Relaxed crystal structures

Ti2TcBe (Fm-3m), relaxed in r2SCAN:
{"group": "Fm-3m", "cell": {"a": 6.079}, "sites": [["Ti", "8c", 0.25, 0.25, 0.25], ["Tc", "4a", 0, 0, 0], ["Be", "4b", 0.5, 0.5, 0.5]]}

Ti2TcAl (Fm-3m), relaxed in r2SCAN:
{"group": "Fm-3m", "cell": {"a": 6.26}, "sites": [["Ti", "8c", 0.25, 0.25, 0.25], ["Tc", "4a", 0, 0, 0], ["Al", "4b", 0.5, 0.5, 0.5]]}

NbTc2Al (Fm-3m), relaxed in r2SCAN:
{"group": "Fm-3m", "cell": {"a": 6.215}, "sites": [["Tc", "8c", 0.25, 0.25, 0.25], ["Nb", "4a", 0, 0, 0], ["Al", "4b", 0.5, 0.5, 0.5]]}

Ti2TcSn (Fm-3m), relaxed in r2SCAN:
{"group": "Fm-3m", "cell": {"a": 6.43}, "sites": [["Ti", "8c", 0.25, 0.25, 0.25], ["Tc", "4a", 0, 0, 0], ["Sn", "4b", 0.5, 0.5, 0.5]]}

Ta2TcRh (Fm-3m), relaxed in r2SCAN:
{"group": "Fm-3m", "cell": {"a": 6.344}, "sites": [["Ta", "8c", 0.25, 0.25, 0.25], ["Tc", "4a", 0, 0, 0], ["Rh", "4b", 0.5, 0.5, 0.5]]}

TcMnAl2 (Fm-3m), relaxed in r2SCAN:
{"group": "Fm-3m", "cell": {"a": 6.046}, "sites": [["Al", "8c", 0.25, 0.25, 0.25], ["Tc", "4a", 0, 0, 0], ["Mn", "4b", 0.5, 0.5, 0.5]]}

TcMnGa2 (Fm-3m), relaxed in r2SCAN:
{"group": "Fm-3m", "cell": {"a": 6.068}, "sites": [["Ga", "8c", 0.25, 0.25, 0.25], ["Tc", "4a", 0, 0, 0], ["Mn", "4b", 0.5, 0.5, 0.5]]}

CrTcAl2 (Fm-3m), relaxed in r2SCAN:
{"group": "Fm-3m", "cell": {"a": 6.084}, "sites": [["Al", "8c", 0.25, 0.25, 0.25], ["Tc", "4a", 0, 0, 0], ["Cr", "4b", 0.5, 0.5, 0.5]]}

TiTcAl2 (Fm-3m), relaxed in r2SCAN:
{"group": "Fm-3m", "cell": {"a": 6.18}, "sites": [["Al", "8c", 0.25, 0.25, 0.25], ["Tc", "4a", 0, 0, 0], ["Ti", "4b", 0.5, 0.5, 0.5]]}
